Relaxed structures: amorphous Hf65La19Mg16 oxynitride with 29% N

A learned potential made each cell by melting and quenching, and DFT then relaxed it at 0 K.

A cell of the glass, with its volume free (Hf26La8Mg6N18O43), relaxed in r2SCAN+rVV10:
101
Lattice="11.1061 0 0 0 11.1061 0 0 0 11.1061" pbc="T T T"
La 0.71 5.836 0.315
La 6.154 6.432 0.304
O 3.448 6.662 0.316
O 5.355 8.767 0.328
O 10.407 10.277 0.62
Hf 1.299 11.102 0.72
Hf 9.291 8.6 0.897
Hf 6.561 1.113 0.999
O 5.04 4.441 1.066
N 7.55 10.381 1.135
N 8.322 2.061 1.259
O 9.782 4.575 1.3
Hf 3.318 8.496 1.42
O 2.194 4.123 1.608
O 0.033 1.477 1.695
N 2.683 1.159 1.755
O 10.656 7.327 1.802
Hf 9.422 0.402 1.938
Hf 3.681 5.443 2.099
O 1.673 9.585 2.111
Hf 6.296 9.105 2.34
O 5.191 7.194 2.4
N 7.925 7.668 2.352
Mg 9.353 6.116 2.645
O 4.386 9.791 2.606
Hf 9.262 3.34 2.818
N 2.324 7.008 2.807
N 5.911 1.2 2.925
Hf 1.53 2.572 2.927
O 10.021 9.719 3.149
Hf 3.964 0.621 3.224
Hf 0.711 8.204 3.234
O 8.115 4.798 3.651
Mg 6.453 6.151 3.691
N 11.033 3.669 3.769
N 9.247 1.185 3.942
O 4.611 5.168 3.904
O 7.185 9.91 4.004
N 3.316 2.59 4.109
Hf 8.589 8.344 4.337
O 1.023 1.184 4.505
N 10.292 7.069 4.481
Hf 7.315 0.821 4.557
Hf 10.798 10.808 4.858
Hf 5.053 3.5 5.074
Mg 10.732 5.176 5.06
O 7.187 7.235 5.137
N 1.122 9.199 5.104
O 3.555 11.059 5.099
O 6.93 2.783 5.265
La 2.985 6.384 5.274
Mg 10.685 2.453 5.548
O 4.101 8.245 5.604
O 9.564 9.385 5.812
Hf 2.666 1.664 5.95
O 9.763 4.054 6.323
Hf 7.802 4.406 6.406
N 5.66 4.978 6.447
Hf 11.095 7.863 6.383
Hf 2.832 9.593 6.432
O 7.267 0.373 6.467
O 0.771 5.876 6.522
O 10.563 0.688 6.621
N 4.181 2.747 6.778
O 1.163 2.778 6.805
La 5.861 7.543 7.084
O 3.387 6.347 7.528
N 2.588 0.249 7.578
O 1.534 8.499 7.581
O 7.88 6.039 7.697
La 8.945 10.417 7.883
Hf 4.043 4.433 8.019
O 9.927 8.017 8.002
La 6.061 1.56 8.103
O 7.671 3.325 8.089
Hf 0.642 4.355 8.104
O 4.046 9.04 8.311
Hf 0.804 1.032 8.439
O 6.89 9.241 8.363
Mg 6.618 4.856 8.857
O 10.84 2.671 9
O 10.988 10.518 9.036
N 2.348 4.128 9.161
O 5.185 6.271 9.228
O 5.228 3.492 9.336
Hf 9.024 6.728 9.286
Hf 3.262 7.36 9.342
O 10.363 5.197 9.391
Mg 0.522 8.646 9.354
O 1.424 6.792 9.518
Hf 3.4 10.665 9.522
O 7.717 0.498 9.638
N 2.001 0.972 10.158
Hf 6.623 9.885 10.209
La 9.061 3.243 10.285
O 7.839 5.294 10.294
N 5.126 0.431 10.401
O 7.908 8.127 10.511
O 10.349 7.667 10.555
N 2.475 9.253 10.694
La 3.443 2.797 10.946

A cell of the glass, with its volume free (Hf25La7Mg7N17O42), relaxed in r2SCAN+rVV10:
98
Lattice="11.0887 0 0 0 11.0887 0 0 0 11.0887" pbc="T T T"
O 8.452 2.649 0.016
N 6.053 4.751 0.131
O 2.981 6.333 0.269
O 1.005 9.098 0.335
N 4.433 2.503 0.397
La 1.297 0.315 0.531
Mg 7.327 9.805 0.635
Hf 4.035 4.561 0.748
O 10.4 6.515 0.679
Hf 10.132 8.505 0.743
Mg 2.958 8.678 0.65
N 5.578 8.664 0.845
N 6.584 0.747 0.913
N 9.482 10.67 0.932
O 3.433 10.754 0.938
Hf 9.545 4.229 1.026
Hf 6.899 6.702 1.041
O 8.24 8.169 1.461
Hf 8.434 1.163 1.647
Hf 4.663 0.973 1.863
O 0.168 4.574 1.968
O 8.172 5.372 2.018
O 9.342 2.783 2.53
O 3.081 8.385 2.632
O 3.962 4.496 2.68
O 5.751 6.681 2.688
O 10.668 8.536 2.757
Hf 5.06 8.627 2.811
O 0.956 10.705 2.821
Mg 10.086 10.384 3.129
O 5.115 10.673 3.349
O 3.115 1.497 3.355
O 5.706 2.259 3.354
O 8.437 0.337 3.528
La 1.841 4.254 3.485
La 9.844 6.422 3.561
Hf 1.409 8.517 3.728
La 6.189 4.592 3.895
O 1.276 6.556 3.948
Hf 1.677 0.561 4.435
O 6.43 8.797 4.383
Mg 6.82 10.705 4.384
O 0.741 2.357 4.674
La 9.527 2.199 4.882
Hf 4.694 1.614 4.974
N 7.932 6.25 5.004
O 10.642 11.037 5.124
O 2.167 9.749 5.158
O 10.882 8.128 5.314
O 10.303 4.909 5.472
O 5.167 6.118 5.563
O 7.859 3.489 5.712
O 2.243 4.561 5.729
Hf 6.663 7.469 5.83
N 6.273 0.73 6.04
N 5.07 3.3 6.014
O 2.847 1.196 6.061
Mg 1.471 2.864 6.443
Hf 10.283 9.58 6.422
Hf 8.667 5.229 6.627
Hf 3.947 4.92 6.69
La 0.812 6.354 6.72
N 8.269 9.126 6.87
Hf 6.667 2.496 7.186
O 3.118 6.762 7.224
O 10.817 2.938 7.641
O 7.132 6.608 7.645
La 2.924 10.332 7.551
O 9.742 6.67 7.674
Hf 7.071 10.589 7.694
O 0.643 9.545 7.756
O 5.161 9.823 7.894
O 2.433 3.452 8.004
N 8.327 1.109 8.176
N 7.775 4.035 8.356
O 4.499 4.846 8.707
Hf 8.476 7.902 8.753
N 5.61 2.051 8.964
Hf 9.245 2.758 9.045
N 1.186 6.551 9.225
Hf 3.233 6.791 9.229
Hf 6.456 5.404 9.264
O 2.391 1.136 9.356
Hf 3.722 2.654 9.412
Hf 0.937 2.837 9.368
O 5.329 7.164 9.503
Mg 0.891 8.574 9.458
N 3.146 8.829 9.593
N 7.342 9.624 9.588
O 9.986 8.852 9.762
Mg 9.331 10.875 9.826
O 10.752 1.275 9.911
Hf 5.249 9.062 9.853
O 7.842 6.626 10.221
N 10.593 4.071 10.272
N 2.285 3.798 10.711
Hf 6.352 2.478 10.794
Hf 0.944 5.52 10.921

A cell of the glass, with its volume free (Hf26La7Mg6N17O43), relaxed in r2SCAN+rVV10:
99
Lattice="10.9952 0 0 0 10.9952 0 0 0 10.9952" pbc="T T T"
O 4.796 2.027 0.12
N 7.261 7.692 0.069
O 6.745 10.949 0.08
Hf 1.068 3.711 0.419
N 9.474 10.011 0.393
O 1.311 8.384 0.54
La 5.239 9.281 0.468
O 5.092 5.017 0.583
O 0.961 0.131 0.769
Hf 6.837 1.862 1.04
Hf 7.108 5.704 1.034
Hf 0.234 6.666 1.236
N 7.811 3.719 1.325
Hf 8.739 8.323 1.319
Mg 4.3 3.492 1.433
N 9.182 6.17 1.528
O 4.039 7.485 1.496
O 3.511 10.867 1.483
Hf 10.067 0.658 1.579
O 10.612 2.663 1.623
O 2.583 2.745 1.99
N 0.6 4.936 2.238
Hf 9.513 4.284 2.404
N 8.136 1.005 2.525
O 5.512 2.382 2.594
O 10.717 8.066 2.627
La 1.692 9.54 2.58
N 6.454 6.195 2.84
Hf 3.995 1.105 3.059
O 8.072 8.974 3.078
O 10.736 10.748 3.24
Hf 4.529 6.687 3.341
Hf 1.669 3.929 3.627
O 5.325 10.624 3.566
Mg 7.192 2.771 3.701
N 3.3 5.158 3.766
Hf 7.309 10.617 4.102
O 3.372 8.201 4.153
N 8.863 4.092 4.324
O 2.866 10.822 4.281
Hf 9.804 8.498 4.435
O 1.017 2.185 4.452
O 3.633 2.279 4.689
Hf 7.222 5.698 4.673
La 9.917 1.391 4.944
O 6.219 3.933 4.921
O 7.418 1.385 5.129
Mg 4.36 4.012 5.079
O 9.005 6.79 5.069
O 0.585 4.967 5.188
O 5.521 6.775 5.204
Hf 4.278 9.568 5.355
O 0.478 8.431 5.526
N 8.963 10.054 5.476
Hf 2.235 1.163 5.78
O 6.246 9.615 5.752
La 2.119 6.609 5.855
Hf 9.751 4.971 6.13
O 0.472 0.455 6.509
O 3.846 4.986 6.643
O 7.609 5.227 6.739
O 3.422 10.727 6.842
La 7.15 2.872 6.926
O 3.726 8.225 6.89
O 9.681 3.109 6.951
Mg 10.949 9.625 7.046
O 2.135 2.561 7.15
Hf 7.841 9.693 7.194
La 5.403 6.576 7.506
O 1.623 5.231 7.876
O 9.872 6.165 7.958
O 7.286 7.918 8.035
N 7.049 0.241 8.156
N 5.042 2.795 8.179
Hf 3.244 3.819 8.231
La 0.264 1.947 8.472
Hf 3.005 9.429 8.487
O 1.243 8.145 8.563
N 9.553 9.819 8.577
Hf 0.545 6.178 9.133
O 4.352 5.293 9.24
N 1.571 10.752 9.237
Hf 5.581 1.188 9.269
Hf 8.396 6.94 9.328
O 4.04 8.026 9.702
O 4.159 10.686 9.727
Hf 8.421 0.168 9.837
O 7.504 5.211 9.783
Mg 5.838 3.986 9.854
N 7.243 2.273 9.964
N 2.154 2.674 9.993
O 10.617 4.301 10.075
Hf 0.188 9.492 10.193
O 9.813 1.534 10.335
Mg 8.805 3.491 10.371
O 10.178 7.414 10.396
Hf 2.629 0.802 10.761
Hf 3.652 6.377 10.817
N 1.748 5.695 10.877

A cell of the glass, with its volume free (Hf26La8Mg6N18O43), relaxed in r2SCAN+rVV10:
101
Lattice="11.1214 0 0 0 11.1214 0 0 0 11.1214" pbc="T T T"
N 7.496 6.3 0.042
N 8.891 0.765 0.129
Hf 1.188 1.122 0.195
Mg 6.851 1.424 0.271
O 10.369 3.257 0.332
O 0.42 5.658 0.32
N 2.974 0.14 0.421
O 5.107 2.683 0.549
Hf 6.628 4.485 0.466
O 4.983 7.845 0.466
Hf 9.49 9.981 0.676
O 2.409 7.89 0.764
O 3.065 5.289 0.87
La 9.538 6.097 1.237
O 10.427 8.367 1.688
La 6.784 8.28 1.769
La 1.422 4.071 2.021
Hf 3.781 6.777 2.008
O 0.536 1.474 2.104
O 7.904 4.388 2.076
La 1.597 9.584 2.112
O 6.967 1.389 2.212
La 9.227 2.392 2.296
La 4.362 1.504 2.489
N 8.593 10.017 2.55
O 5.351 10.253 2.491
O 5.676 6.201 2.573
O 10.52 4.439 3.038
O 8.586 6.912 3.423
O 2.767 5.576 3.512
N 3.273 8.209 3.509
Hf 7.125 11.03 3.545
O 2.613 2.8 3.672
Hf 9.75 8.774 3.749
Hf 7.071 5.312 3.815
O 2.913 10.969 3.784
O 6.125 3.557 3.928
O 0.108 10.066 3.892
O 0.166 7.322 4.014
O 6.547 9.091 4.343
Hf 4.425 9.726 4.298
La 1.065 0.976 4.53
O 5.351 0.7 4.586
Hf 10.368 5.639 4.728
Hf 2.024 7.142 4.868
N 8.089 1.024 4.99
O 8.613 4.6 5.021
Hf 2.727 4.127 5.178
Hf 6.42 2.283 5.413
N 1.027 5.245 5.626
N 6.571 6.238 5.73
O 8.95 9.082 5.826
O 3.475 6.341 6.123
N 4.507 3.576 6.153
Hf 6.8 8.384 6.231
N 1.894 2.601 6.433
N 4.824 9.127 6.405
N 10.836 0.698 6.544
O 1.802 8.376 6.493
Hf 8.912 0.068 6.649
N 9.826 6.388 6.648
O 7.524 3.253 6.844
Hf 5.094 5.379 6.87
Hf 8.1 5.305 6.954
O 5.642 1.384 7.181
Hf 3.621 2.027 7.366
Hf 0.187 2.403 7.505
O 7.181 10.119 7.464
Mg 0.399 5.649 7.624
Hf 3.479 8.049 7.593
Hf 9.45 8.011 7.827
Hf 5.227 10.581 8.013
N 3.287 0.141 8.086
N 7.589 7.337 8.079
O 8.384 1.332 8.335
O 6.488 4.842 8.322
O 10.388 4.022 8.409
O 4.567 6.575 8.417
O 9.666 9.99 8.396
La 0.916 10.341 8.503
Hf 6.615 2.716 8.581
O 4.339 2.895 9.049
O 10.931 7.432 9.128
N 1.975 5.362 9.155
O 5.08 8.971 9.216
N 0.404 1.569 9.329
O 2.426 8.539 9.289
Mg 7.911 10.627 9.392
O 6.038 0.625 9.721
Hf 6.158 7.044 9.755
Hf 9.417 2.195 9.997
Mg 0.477 4.103 10.108
Hf 3.44 4.395 10.233
N 7.576 3.159 10.345
Hf 1.396 6.982 10.278
Mg 4.189 1.318 10.372
O 5.163 5.343 10.515
Mg 3.725 9.204 10.754
O 7.968 9.185 10.832
O 2.117 3.005 11.017
O 0.311 10.364 11.11

A cell of the glass, with its volume free (Hf26La8Mg7N18O44), relaxed in r2SCAN+rVV10:
103
Lattice="11.1167 0 0 0 11.1167 0 0 0 11.1167" pbc="T T T"
O 4.028 5.092 0.018
O 7.485 7.276 0.092
O 6.906 10.356 0.075
La 6.439 5.112 0.349
Hf 8.932 10.704 0.356
O 7.876 1.472 0.522
Hf 1.003 2.724 0.621
N 10.65 9.277 0.646
Hf 9.937 4.883 0.688
Hf 2.3 5.901 0.686
Mg 3.888 3.238 0.941
Hf 5.847 0.928 0.974
O 3.795 1.2 1.05
O 3.533 7.714 1.094
Hf 9.225 7.73 1.059
O 5.69 2.875 1.544
O 10.064 0.671 1.566
La 5.923 8.623 1.561
Hf 0.563 10.611 1.815
O 2.408 4.075 1.861
N 8.082 4.183 1.884
O 8.287 9.368 1.94
Hf 9.085 2.407 2.053
O 1.521 1.381 2.207
N 10.834 3.514 2.235
N 9.682 6.307 2.365
O 1.518 6.695 2.364
N 6.592 6.667 2.83
N 5.468 0.125 2.889
N 2.254 10.012 2.859
Hf 3.401 0.634 2.985
Hf 2.739 8.019 3.276
Hf 8.14 5.394 3.446
Mg 0.982 2.705 3.574
O 10.775 10.18 3.561
Mg 3.032 4.454 3.691
O 4.676 8.603 3.675
O 8.365 1.889 3.823
O 3.599 2.486 3.905
La 6.06 2.537 4.145
La 0.128 5.986 4.211
La 8.681 9.224 4.412
N 3.492 6.266 4.498
Hf 5.538 6.779 4.548
O 1.517 4.116 4.895
O 1.484 8.284 4.897
Hf 1.175 10.439 4.861
O 0.724 1.341 5.015
O 9.339 4.591 5.023
O 6.548 4.921 4.986
Hf 5.263 10.155 5.096
N 3.267 10.872 5.305
N 9.682 7.489 5.355
O 6.419 0.634 5.558
N 6.37 8.415 5.645
La 9.606 2.133 5.779
O 9.261 10.753 6.209
La 2.578 2.532 6.36
Mg 9.101 5.92 6.544
Hf 2.925 6.364 6.529
N 4.932 2.883 6.622
Mg 0.072 8.205 6.554
O 4.944 6.033 6.877
O 0.885 10.124 6.902
O 1.016 6.611 7.102
O 7.604 2.809 7.179
Hf 6.222 4.408 7.191
O 3.518 8.125 7.214
Hf 3.028 10.176 7.332
Hf 5.954 1.286 7.42
Hf 5.929 7.755 7.526
N 5.106 10.355 7.458
O 7.422 6.224 7.669
O 10.688 1.976 7.96
O 2.506 4.73 7.99
Hf 8.881 9.978 7.981
N 2.572 0.944 8.178
O 10.036 5.169 8.163
O 10.148 8.343 8.251
O 7.484 0.36 8.546
O 7.362 8.831 8.574
Hf 0.555 0.428 8.738
Hf 0.729 5.565 8.859
O 5.797 4.195 9.123
Mg 8.692 6.388 9.298
La 8.705 2.579 9.363
Mg 3.834 4.109 9.362
O 5.093 8.164 9.424
Hf 5.94 10.16 9.41
N 1.99 9.8 9.496
N 9.932 10.702 9.588
O 5.243 1.087 9.657
N 1.808 7.03 10.026
Hf 0.16 8.522 9.957
Hf 3.172 0.694 10.174
Hf 3.306 8.434 10.274
O 2.835 2.763 10.442
O 8.426 4.693 10.361
N 10.259 6.758 10.625
O 1.112 0.864 10.741
O 0.86 4.666 10.85
O 4.378 10.168 10.907
O 10.211 2.849 11.021

A cell of the glass, with its volume free (Hf26La7Mg6N17O43), relaxed in r2SCAN+rVV10:
99
Lattice="10.9302 0 0 0 10.9302 0 0 0 10.9302" pbc="T T T"
Hf 7.757 3.343 0.151
O 7.135 5.991 0.153
O 9.742 2.59 0.275
Hf 10.764 7.47 0.317
O 7.085 1.502 0.534
O 2.504 3.359 0.486
Hf 5.751 7.512 0.465
O 8.219 9.94 0.535
Hf 9.85 0.525 0.581
O 5.131 9.44 0.735
O 4.182 1.11 0.818
Mg 6.555 10.691 1.1
O 0.817 0.966 1.215
O 1.347 6.143 1.226
O 10.669 9.501 1.183
O 4.445 6.11 1.401
O 2.605 8.916 1.473
La 0.563 3.831 1.837
N 7.495 4.077 1.906
La 4.897 3.642 2.015
Hf 8.194 6.027 2.074
N 6.981 7.778 2.236
N 9.75 7.409 2.3
O 8.98 0.494 2.489
Hf 8.628 9.105 2.452
Hf 2.758 6.959 2.558
Hf 4.249 9.842 2.579
Hf 1.114 9.697 2.757
O 6.017 10.776 2.961
O 2.588 5.221 3.505
N 10.189 4.718 3.597
N 4.261 8.126 3.646
O 6.55 2.647 3.679
N 1.346 7.938 3.745
N 2.716 10.742 3.678
Mg 10.363 1.159 3.758
N 0.951 2.42 3.839
Mg 8.217 3.842 3.849
Hf 7.422 0.865 3.999
O 4.065 2.578 3.997
Hf 5.948 6.903 4.099
N 7.795 5.879 4.151
Hf 10.605 6.692 4.178
O 10.733 10.247 4.218
O 8.149 9.71 4.409
Hf 2.517 1.619 4.723
O 9 2.166 4.682
N 4.977 5.236 4.944
Hf 0.227 3.835 5.206
Hf 5.516 3.285 5.297
Hf 2.9 5.486 5.5
N 0.819 5.734 5.656
La 2.742 9.264 5.713
O 9.585 7.523 5.758
O 6.599 7.601 5.839
Mg 6.776 9.592 5.931
N 6.96 0.853 5.96
O 2.368 3.537 5.979
Hf 9.793 9.634 5.991
O 7.393 3.908 6.164
Hf 7.994 6.028 6.274
O 2.142 0.924 6.684
O 3.027 7.13 6.7
O 4.889 9.708 6.707
Hf 8.464 2.081 6.755
O 10.19 3.243 6.827
O 9.923 0.584 6.889
N 0.624 9.345 7.039
N 4.92 2.593 7.141
Mg 5.432 0.576 7.322
O 8.205 9.396 7.314
La 0.493 7.04 7.722
La 5.122 7.546 7.846
Hf 2.887 3.025 7.902
O 9.401 5.747 7.89
N 6.806 5.916 8.006
Hf 0.705 0.166 8.128
Hf 6.039 4.034 8.279
O 4.088 4.765 8.291
O 8 2.965 8.646
O 1.556 4.638 8.552
O 6.444 0.135 9.079
O 1.207 2.055 9.061
La 10.431 3.741 9.061
O 3.677 1.619 9.206
Hf 8.227 9.683 9.297
O 9.859 0.103 9.525
Hf 8.266 6.536 9.479
N 9.565 8.081 9.663
O 6.842 8.159 9.668
O 1.922 10.519 9.734
O 1.413 7.481 9.932
O 4.171 7.541 9.993
Hf 5.43 1.504 10.169
N 5.774 3.512 10.277
La 2.922 5.535 10.269
Mg 2.744 8.883 10.415
Hf 2.335 1.373 10.799
O 9.709 5.583 10.852
